Relaxed point defects in Ag2HgSnTe3S (Cm)

Each is one defect in a periodic cell, named by the atoms that it adds and removes. Nearby atoms may have rearranged, and its site needn't be the most stable one. Unless it was free, the lattice is the bulk crystal's, which may come from another functional.

Hg in place of one Sn atom (Ag12Hg7S6Sn5Te18, charge -2), loosely relaxed in r2SCAN+rVV10:
48
Lattice="4.3189 8.9399 -6.287 4.4197 8.9399 6.2566 8.7385 -8.9399 -0.0304" pbc="T T T"
S 4.418 8.949 -4.921
S 8.712 4.481 -4.776
Hg 6.484 8.896 -3.473
Hg 11.104 -0.05 -3.435
Sn 6.711 4.447 -3.362
Hg 10.981 4.288 -3.252
Hg 2.279 4.569 -3.212
Te 6.505 -2.275 -1.674
Te 2.147 2.169 -1.715
Te 6.5 2.254 -1.686
Te 15.242 6.622 -1.709
Te 6.518 6.66 -1.696
Te 10.88 6.717 -1.746
Te 10.861 11.125 -1.706
Te 6.517 11.171 -1.698
Te 10.906 -2.177 -1.617
Te 10.895 2.106 -1.621
Ag 13.048 2.562 -0.053
Ag 8.694 7.006 -0.063
Ag 13.03 11.46 -0.054
Ag 8.696 15.881 -0.063
Ag 8.712 -6.897 -0.018
Ag 4.31 -2.475 0.026
Ag 8.687 -1.949 -0.027
Ag 8.679 2.015 -0.011
Ag 4.282 2.499 -0.023
Ag 4.323 6.448 0.026
Ag 13.01 6.472 -0.011
Ag 8.662 10.927 0.006
Te 13.262 8.973 1.114
Te 8.863 -4.434 1.239
Te 4.55 0.022 1.238
Te 8.911 4.519 1.196
Te 4.543 8.974 1.201
Te 8.901 13.414 1.217
S 8.764 0.031 1.488
S 4.388 4.458 1.513
S 13.159 4.502 1.502
S 8.771 8.945 1.495
Hg 11.149 8.908 2.845
Sn 6.771 -0.017 2.914
Hg 11.058 -0.037 2.918
Sn 2.371 4.426 2.917
Hg 6.684 4.43 2.908
Sn 11.144 4.472 2.888
Sn 6.763 8.907 2.89
Te 10.938 2.278 4.572
Te 6.586 6.715 4.57

Sn in place of one S atom (Ag12Hg6S5Sn7Te18, charge -2), loosely relaxed in r2SCAN+rVV10:
48
Lattice="4.3189 8.9399 -6.287 4.4197 8.9399 6.2566 8.7385 -8.9399 -0.0304" pbc="T T T"
Sn 4.379 8.94 -5.496
S 8.71 4.453 -4.725
Sn 11.196 0.015 -3.484
Hg 6.203 8.9 -3.541
Hg 10.932 4.376 -3.256
Sn 6.728 4.496 -3.265
Te 10.877 -2.13 -1.662
Te 2.266 2.26 -1.707
Te 15.283 6.587 -1.686
Te 10.955 6.752 -1.669
Te 6.54 11.143 -1.661
Te 10.956 11.154 -1.69
Te 6.503 -2.345 -1.635
Te 10.84 2.108 -1.634
Te 6.506 2.279 -1.605
Te 6.584 6.73 -1.632
Ag 8.717 -6.502 -0.308
Ag 8.852 15.426 -0.286
Ag 8.677 -1.866 -0.06
Ag 13.054 2.518 -0.088
Ag 8.738 10.864 -0.086
Ag 4.343 6.457 -0.047
Ag 13.098 6.494 0.047
Ag 8.763 7.064 -0.028
Ag 8.665 1.971 0.063
Ag 4.335 2.446 0.118
Ag 13.06 11.388 0.069
Ag 4.379 -2.454 0.161
Te 8.856 4.536 1.103
Te 4.531 8.956 1.223
Te 8.794 -4.321 1.256
Te 13.164 8.938 1.329
Te 8.929 13.258 1.302
Te 4.542 0.007 1.373
S 8.825 0.012 1.548
S 4.333 4.505 1.502
S 13.117 4.46 1.479
S 8.764 8.978 1.53
Hg 6.615 4.379 2.801
Sn 11.056 4.456 2.832
Sn 6.806 -0.006 2.93
Sn 2.313 4.387 2.933
Hg 15.355 4.597 2.883
Sn 6.744 8.935 2.923
Hg 11.101 -0.064 2.966
Hg 10.963 8.909 3.022
Te 10.868 2.282 4.54
Te 6.776 6.66 4.515

Sn in place of one S atom (Ag12Hg6S5Sn7Te18, charge -1, atomic moments summing to 0.6 μB), loosely relaxed in r2SCAN+rVV10:
48
Lattice="4.3189 8.9399 -6.287 4.4197 8.9399 6.2566 8.7385 -8.9399 -0.0304" pbc="T T T"
Sn 4.407 8.943 -5.476
S 8.701 4.453 -4.719
Sn 11.163 -0.022 -3.472
Hg 6.23 8.893 -3.512
Sn 6.724 4.485 -3.261
Hg 10.932 4.375 -3.236
Te 10.848 -2.148 -1.653
Te 2.329 2.233 -1.725
Te 15.224 6.59 -1.709
Te 10.948 6.746 -1.674
Te 10.937 11.143 -1.684
Te 6.556 11.158 -1.665
Te 6.508 -2.337 -1.632
Te 10.838 2.093 -1.648
Te 6.512 2.278 -1.605
Te 6.578 6.7 -1.627
Ag 8.742 -6.511 -0.396
Ag 8.851 15.441 -0.398
Ag 13.054 2.524 -0.109
Ag 8.662 -1.905 -0.009
Ag 4.328 6.469 -0.043
Ag 8.753 7.065 -0.03
Ag 8.732 10.921 -0.031
Ag 8.674 1.981 0.066
Ag 4.368 2.46 0.14
Ag 13.068 6.489 0.067
Ag 13.043 11.396 0.067
Ag 4.405 -2.453 0.185
Te 8.88 4.541 1.118
Te 4.522 8.97 1.202
Te 8.815 -4.389 1.269
Te 13.155 8.941 1.316
Te 8.916 13.352 1.307
Te 4.553 0.014 1.375
S 8.818 0.014 1.541
S 13.1 4.45 1.481
S 4.334 4.521 1.513
S 8.76 8.988 1.517
Hg 6.633 4.374 2.829
Hg 11.098 -0.071 2.947
Sn 6.808 -0.01 2.933
Sn 2.331 4.387 2.939
Sn 11.06 4.459 2.858
Hg 15.33 4.58 2.91
Sn 6.735 8.935 2.886
Hg 10.965 8.911 3.018
Te 10.839 2.267 4.526
Te 6.824 6.691 4.499

Sn in place of one Ag atom (Ag11Hg6S6Sn7Te18, charge +3), loosely relaxed in r2SCAN+rVV10:
48
Lattice="4.3189 8.9399 -6.287 4.4197 8.9399 6.2566 8.7385 -8.9399 -0.0304" pbc="T T T"
S 13.073 0.172 -4.899
S 8.655 4.493 -4.808
Sn 10.971 0.049 -3.403
Sn 6.662 4.445 -3.372
Hg 10.748 4.454 -3.257
Hg 6.906 8.853 -3.271
Te 6.486 -2.326 -1.65
Te 10.925 -2.141 -1.695
Te 2.336 2.202 -1.656
Te 6.472 2.239 -1.706
Te 10.834 2.18 -1.655
Te 6.46 6.629 -1.677
Te 15.191 6.555 -1.682
Te 10.878 6.75 -1.663
Te 6.525 11.124 -1.677
Te 10.921 11.112 -1.689
Sn 8.749 -6.827 -0.17
Ag 8.686 -1.944 -0.09
Ag 13.04 2.544 -0.114
Ag 8.627 7.002 -0.05
Ag 8.661 16.01 -0.075
Ag 4.267 -2.489 -0.002
Ag 8.611 1.961 0.011
Ag 13.003 6.405 0.029
Ag 8.706 10.949 -0.008
Ag 13.026 11.421 0.034
Ag 4.423 2.546 0.138
Ag 4.293 6.526 0.065
Te 4.639 -0.004 1.169
Te 8.936 4.479 1.16
Te 13.215 8.916 1.159
Te 4.538 9.038 1.201
Te 8.89 13.472 1.151
Te 8.863 -4.443 1.298
S 8.801 -0.024 1.483
S 13.155 4.424 1.491
S 4.449 4.552 1.527
S 8.748 8.964 1.485
Hg 11.078 -0.291 2.81
Sn 6.809 -0.029 2.923
Hg 6.762 4.41 2.929
Sn 11.14 4.496 2.86
Sn 6.748 8.829 2.869
Hg 11.005 8.868 2.924
Hg 6.679 13.556 2.85
Sn 2.507 4.37 2.975
Te 10.857 2.178 4.547
Te 6.54 6.705 4.592

Sn in place of one Ag atom (Ag11Hg6S6Sn7Te18, charge +1), relaxed in r2SCAN+rVV10:
48
Lattice="4.3189 8.9399 -6.287 4.4197 8.9399 6.2566 8.7385 -8.9399 -0.0304" pbc="T T T"
S 8.69 4.467 -4.806
S 4.247 8.578 -4.414
Sn 6.691 4.427 -3.379
Hg 10.939 4.365 -3.399
Sn 10.931 -0.09 -3.203
Hg 6.706 8.821 -3.196
Te 2.374 2.402 -2.045
Te 15.159 6.622 -1.752
Te 10.874 6.714 -1.803
Te 6.413 -2.273 -1.66
Te 6.537 2.258 -1.665
Te 10.93 11.135 -1.667
Te 6.507 11.196 -1.683
Te 10.762 -2.288 -1.557
Te 10.875 2.192 -1.641
Te 6.514 6.547 -1.599
Ag 8.746 6.905 -0.058
Ag 8.583 16.01 -0.131
Sn 9.091 -7.224 -0.004
Ag 8.516 -1.851 0.005
Ag 8.677 2.025 0.035
Ag 4.274 2.503 -0.03
Ag 13.061 2.534 -0.036
Ag 4.269 6.445 0.023
Ag 12.957 6.502 -0.044
Ag 8.691 10.92 -0.039
Ag 13.112 11.407 -0.027
Ag 4.228 -2.471 0.059
Te 9.005 13.467 1.039
Te 8.889 -4.442 1.151
Te 4.489 0.038 1.222
Te 13.254 8.937 1.221
Te 4.534 8.967 1.165
Te 8.912 4.482 1.274
S 13.111 4.523 1.433
S 8.795 8.913 1.4
S 8.775 0.058 1.535
S 4.412 4.464 1.505
Hg 6.746 13.737 2.65
Sn 6.8 8.935 2.803
Hg 11.102 -0.05 2.909
Sn 6.739 0.028 2.898
Sn 2.41 4.421 2.9
Sn 11.165 4.497 2.918
Hg 11.002 8.932 2.914
Hg 6.674 4.494 2.995
Te 11.058 2.272 4.631
Te 6.53 6.848 4.594

Sn in place of one Ag atom (Ag11Hg6S6Sn7Te18, charge +2, atomic moments summing to 0.7 μB), relaxed in r2SCAN+rVV10:
48
Lattice="4.3189 8.9399 -6.287 4.4197 8.9399 6.2566 8.7385 -8.9399 -0.0304" pbc="T T T"
S 8.682 4.488 -4.799
S 4.313 8.885 -4.634
Sn 6.686 4.437 -3.37
Sn 10.969 -0.011 -3.306
Hg 10.87 4.417 -3.329
Hg 6.819 8.849 -3.247
Te 2.379 2.282 -1.84
Te 6.443 -2.3 -1.659
Te 10.86 2.19 -1.65
Te 6.529 2.251 -1.682
Te 6.478 6.602 -1.652
Te 15.196 6.589 -1.694
Te 10.868 6.735 -1.723
Te 10.919 11.119 -1.676
Te 6.516 11.164 -1.678
Te 10.872 -2.206 -1.633
Sn 8.834 -6.999 -0.12
Ag 8.615 -1.887 -0.085
Ag 13.053 2.529 -0.073
Ag 8.671 6.954 -0.051
Ag 8.635 15.986 -0.057
Ag 4.238 -2.477 0.027
Ag 8.662 1.973 0.029
Ag 12.982 6.455 -0.015
Ag 8.699 10.924 -0.024
Ag 13.047 11.416 0.033
Ag 4.373 2.524 0.062
Ag 4.299 6.486 0.058
Te 8.935 13.451 1.12
Te 8.881 -4.409 1.225
Te 4.579 0.014 1.191
Te 8.905 4.48 1.197
Te 13.245 8.923 1.191
Te 4.541 9.002 1.191
S 8.778 8.934 1.446
S 8.789 -0.002 1.505
S 4.429 4.506 1.522
S 13.127 4.474 1.452
Sn 6.781 8.872 2.84
Hg 6.684 13.619 2.763
Hg 11.086 -0.189 2.859
Sn 6.781 -0.006 2.916
Sn 2.454 4.401 2.944
Sn 11.135 4.509 2.867
Hg 11.014 8.901 2.924
Hg 6.714 4.448 2.961
Te 10.866 2.231 4.521
Te 6.527 6.768 4.595

Sn in place of one Hg atom (Ag12Hg5S6Sn7Te18, charge +2), loosely relaxed in r2SCAN+rVV10:
48
Lattice="4.3189 8.9399 -6.287 4.4197 8.9399 6.2566 8.7385 -8.9399 -0.0304" pbc="T T T"
S 8.716 4.49 -4.811
S 4.384 8.932 -4.754
Sn 6.683 4.387 -3.468
Hg 11.012 4.432 -3.4
Sn 6.488 8.924 -3.351
Sn 11.028 -0.028 -3.316
Te 6.52 -2.264 -1.668
Te 10.892 -2.243 -1.684
Te 2.154 2.168 -1.667
Te 10.878 2.201 -1.696
Te 6.548 2.272 -1.681
Te 6.526 6.639 -1.711
Te 15.222 6.619 -1.695
Te 10.874 6.702 -1.703
Te 10.864 11.135 -1.69
Te 6.499 11.205 -1.702
Ag 13.042 11.466 -0.072
Ag 8.691 15.94 -0.093
Ag 8.711 -6.959 -0.001
Ag 4.307 -2.465 -0.005
Ag 8.683 -1.93 -0.031
Ag 8.696 1.996 0.016
Ag 4.325 2.506 -0.044
Ag 13.009 2.496 -0.014
Ag 4.312 6.488 0.027
Ag 13.012 6.465 0.003
Ag 8.691 6.987 -0.029
Ag 8.667 10.921 -0.014
Te 8.911 -4.443 1.158
Te 8.925 4.494 1.193
Te 4.538 8.961 1.224
Te 13.31 8.972 1.156
Te 8.85 13.447 1.153
Te 4.471 0.026 1.269
S 8.753 0.019 1.497
S 4.439 4.477 1.469
S 13.122 4.48 1.469
S 8.769 8.955 1.475
Sn 2.417 4.512 2.839
Hg 11.062 -0.029 2.936
Hg 6.719 4.452 2.919
Sn 11.134 4.457 2.914
Sn 6.775 8.92 2.9
Hg 11.061 8.908 2.882
Hg 6.647 13.355 2.916
Sn 6.809 -0.018 2.977
Te 10.947 2.258 4.6
Te 6.577 6.733 4.575

Sn in place of one Hg atom (Ag12Hg5S6Sn7Te18, charge +1, atomic moments summing to 0.7 μB), relaxed in r2SCAN+rVV10:
48
Lattice="4.3189 8.9399 -6.287 4.4197 8.9399 6.2566 8.7385 -8.9399 -0.0304" pbc="T T T"
S 12.96 -0.018 -4.809
S 8.72 4.479 -4.804
Sn 6.502 8.943 -3.481
Sn 6.702 4.424 -3.422
Hg 11.001 4.442 -3.395
Sn 10.942 -0.029 -3.346
Te 6.516 -2.262 -1.656
Te 10.878 -2.238 -1.694
Te 2.153 2.169 -1.651
Te 10.868 2.196 -1.706
Te 6.535 2.298 -1.66
Te 15.213 6.634 -1.699
Te 6.534 6.653 -1.689
Te 10.897 6.723 -1.721
Te 10.878 11.13 -1.712
Te 6.514 11.221 -1.666
Ag 13.043 11.466 -0.075
Ag 8.66 15.896 -0.058
Ag 8.693 -6.968 -0.009
Ag 4.294 -2.489 -0.005
Ag 8.685 -1.961 -0.014
Ag 8.699 2.02 0.019
Ag 4.313 2.518 -0.011
Ag 13.003 2.468 -0.023
Ag 13.012 6.445 0.011
Ag 4.306 6.483 0.008
Ag 8.716 7.008 -0.043
Ag 8.697 10.896 -0.015
Te 13.21 8.965 1.149
Te 8.912 -4.466 1.175
Te 4.693 0.015 1.182
Te 8.919 4.517 1.196
Te 4.553 8.947 1.227
Te 8.875 13.41 1.178
S 8.848 0.021 1.471
S 4.414 4.492 1.49
S 13.122 4.454 1.466
S 8.771 8.948 1.498
Sn 6.892 -0.012 2.933
Hg 11.084 -0.021 2.942
Sn 2.402 4.492 2.882
Hg 6.7 4.464 2.919
Sn 11.134 4.476 2.912
Sn 6.774 8.922 2.915
Hg 11.033 8.938 2.932
Hg 6.646 13.358 2.916
Te 10.945 2.274 4.584
Te 6.556 6.739 4.597

Hg in place of one Ag atom (Ag23Hg13S12Sn12Te36, charge +1), relaxed in r2SCAN+rVV10:
96
Lattice="-0.0504 13.4099 -6.2718 -8.6378 0 12.574 8.8393 0 12.5131" pbc="T T T"
Te 2.082 11.134 -1.675
Te -2.219 11.23 -1.68
Hg -0.063 2.043 -0.202
Ag -0.134 6.993 -0.036
Ag -0.113 10.892 0.06
Te 0.217 13.398 1.214
Te 0.161 4.514 1.276
S 0.067 0.064 1.507
S 0.06 8.906 1.536
S 4.415 13.391 1.505
S -4.322 13.394 1.562
Sn -1.955 0.021 2.914
Sn 2.442 4.447 2.933
Sn -1.939 8.927 2.937
Hg 2.409 8.938 2.932
Sn 2.427 13.391 2.933
Hg -2.091 4.472 3.015
Sn -6.32 13.365 2.959
Hg -1.979 13.398 2.961
Te -2.209 2.176 4.634
Te 2.154 2.264 4.614
Te 2.14 6.654 4.58
Te -2.204 6.758 4.642
Te -2.205 11.122 4.61
Te 6.543 11.095 4.631
Te -6.585 11.184 4.634
Te 2.154 11.197 4.599
Ag -4.419 1.954 6.322
Ag 4.313 1.962 6.274
Ag -0.06 2.494 6.311
Ag -0.047 6.444 6.316
Ag -4.423 6.964 6.315
Ag 4.279 6.952 6.26
Ag -4.42 10.844 6.282
Ag 4.292 10.87 6.277
Ag -0.062 11.441 6.284
Te -4.105 4.456 7.501
Te 4.62 4.456 7.466
Te 0.269 8.944 7.485
Te -4.072 13.345 7.491
Te 4.607 13.373 7.469
S 0.099 4.461 7.804
S -4.263 8.916 7.84
S 4.463 8.906 7.788
S 0.113 13.407 7.789
Sn -1.894 4.476 9.222
Hg 2.417 4.48 9.214
Sn 6.832 4.488 9.173
Hg -6.343 4.591 9.183
Sn -6.267 8.943 9.229
Hg -1.917 8.949 9.237
Sn 2.474 8.934 9.209
Hg 6.778 8.945 9.182
Sn -1.867 13.39 9.217
Hg 2.401 13.396 9.221
Te 6.469 2.215 10.776
Te -6.332 2.226 10.863
Te 2.236 2.188 10.867
Te -2.135 2.269 10.883
Te -2.155 6.67 10.893
Te 2.19 6.74 10.878
Te 6.543 6.667 10.854
Te -6.517 6.765 10.935
Te 2.223 11.126 10.887
Te -2.145 11.211 10.904
Ag -4.393 11.441 12.544
Ag 4.41 11.466 12.507
Ag 0.022 1.974 12.551
Ag 4.337 2.476 12.614
Ag -4.353 6.455 12.594
Ag 4.33 6.464 12.562
Ag -0.015 6.982 12.581
Ag 0.007 10.933 12.583
Ag -4.247 2.47 12.691
Te 0.316 4.47 13.748
Te 4.692 8.961 13.728
Te -4.034 8.955 13.772
S -4.204 4.484 14.105
S 4.506 4.479 14.056
S 0.159 8.95 14.083
Hg -1.9 13.24 15.426
Hg -1.845 4.465 15.522
Sn 2.515 4.471 15.477
Sn -1.829 8.916 15.502
Hg 2.487 8.909 15.46
Hg -6.149 0.002 15.559
Te 2.287 2.271 17.143
Te -2.118 2.179 17.15
Te -2.12 6.727 17.174
Te 2.267 6.663 17.153
Ag 0.056 2.539 18.769
Ag 0.046 6.442 18.829
Ag 0.075 11.463 18.865
Te 0.369 0.037 20.02
Te 0.357 8.938 20.033
S 0.198 4.457 20.344

Ag in place of one Hg atom (Ag25Hg11S12Sn12Te36, charge -1), relaxed in r2SCAN+rVV10:
96
Lattice="-0.0504 13.4099 -6.2718 -8.6378 0 12.574 8.8393 0 12.5131" pbc="T T T"
S -0.024 13.403 -4.783
Sn -1.992 13.402 -3.362
Te 2.131 11.236 -1.755
Te -2.222 11.237 -1.633
Ag -0.095 1.99 0.024
Ag -0.119 6.972 0.003
Ag 0.006 10.898 -0.02
Te 0.207 4.482 1.242
S 0.053 8.947 1.515
S -4.319 13.4 1.566
Sn -1.937 8.943 2.935
Hg 2.369 8.932 2.941
Hg -2.003 4.443 2.986
Sn 2.419 4.423 2.981
Sn -6.312 13.406 2.97
Hg -1.979 13.407 2.992
Te 2.191 2.173 4.524
Te -2.177 2.167 4.631
Te -2.216 6.747 4.615
Te 2.169 6.668 4.611
Te -2.242 11.125 4.62
Te 6.528 11.123 4.576
Te -6.565 11.211 4.642
Te 2.163 11.216 4.598
Ag 4.303 1.951 6.245
Ag 0.039 2.519 6.243
Ag -4.393 1.941 6.311
Ag -0.061 6.456 6.289
Ag -4.439 6.956 6.308
Ag 4.328 6.976 6.282
Ag 4.322 10.915 6.274
Ag -0.073 11.441 6.265
Ag -4.431 10.92 6.352
Te 0.233 0.006 7.486
Te -4.104 4.453 7.503
Te 4.617 4.457 7.46
Te 0.237 8.949 7.503
Te -4.139 13.405 7.518
S 4.45 0.003 7.785
S 0.104 4.469 7.783
S -4.294 8.926 7.824
S 4.451 8.949 7.791
Sn 2.45 -0.001 9.188
Sn -1.882 4.46 9.211
Hg 2.411 4.463 9.209
Sn 6.833 4.475 9.17
Sn 2.459 8.935 9.206
Hg -1.987 8.961 9.238
Hg 6.773 8.966 9.219
Sn -1.937 13.406 9.179
Hg 2.366 13.4 9.214
Hg -6.297 4.456 9.267
Sn -6.279 8.981 9.276
Te 6.595 2.284 10.85
Te -6.514 2.192 10.916
Te 2.216 2.195 10.874
Te -2.18 2.281 10.896
Te -6.516 6.741 10.908
Te -2.156 6.661 10.882
Te 2.216 6.738 10.881
Te 6.567 6.668 10.851
Te 2.219 11.129 10.888
Te -2.124 11.233 10.909
Ag -0.004 1.968 12.54
Ag 4.38 2.511 12.529
Ag 4.377 11.447 12.546
Ag -4.401 11.469 12.536
Ag -4.384 2.478 12.622
Ag 4.369 6.435 12.555
Ag -4.354 6.452 12.595
Ag -0.01 6.964 12.556
Ag 0.028 10.912 12.596
Te 4.676 8.942 13.744
Te 4.642 0.005 13.759
Te 0.294 4.466 13.766
Te -4.065 8.968 13.762
S 0.135 0.001 14.056
S -4.235 4.476 14.1
S 4.508 4.467 14.061
S 0.15 8.93 14.08
Ag -6.384 0 15.342
Hg -1.923 4.44 15.506
Sn 2.515 4.468 15.468
Sn -1.856 8.927 15.476
Hg 2.476 8.951 15.496
Hg -1.921 13.403 15.505
Te 2.257 6.666 17.141
Te -2.078 2.176 17.175
Te 2.292 2.276 17.151
Te -2.097 6.737 17.162
Ag 0.081 2.516 18.832
Ag 0.059 6.427 18.836
Ag 0.039 11.418 18.819
Te 0.357 0.008 20.051
Te 0.351 8.928 20.05
S 0.207 4.47 20.358
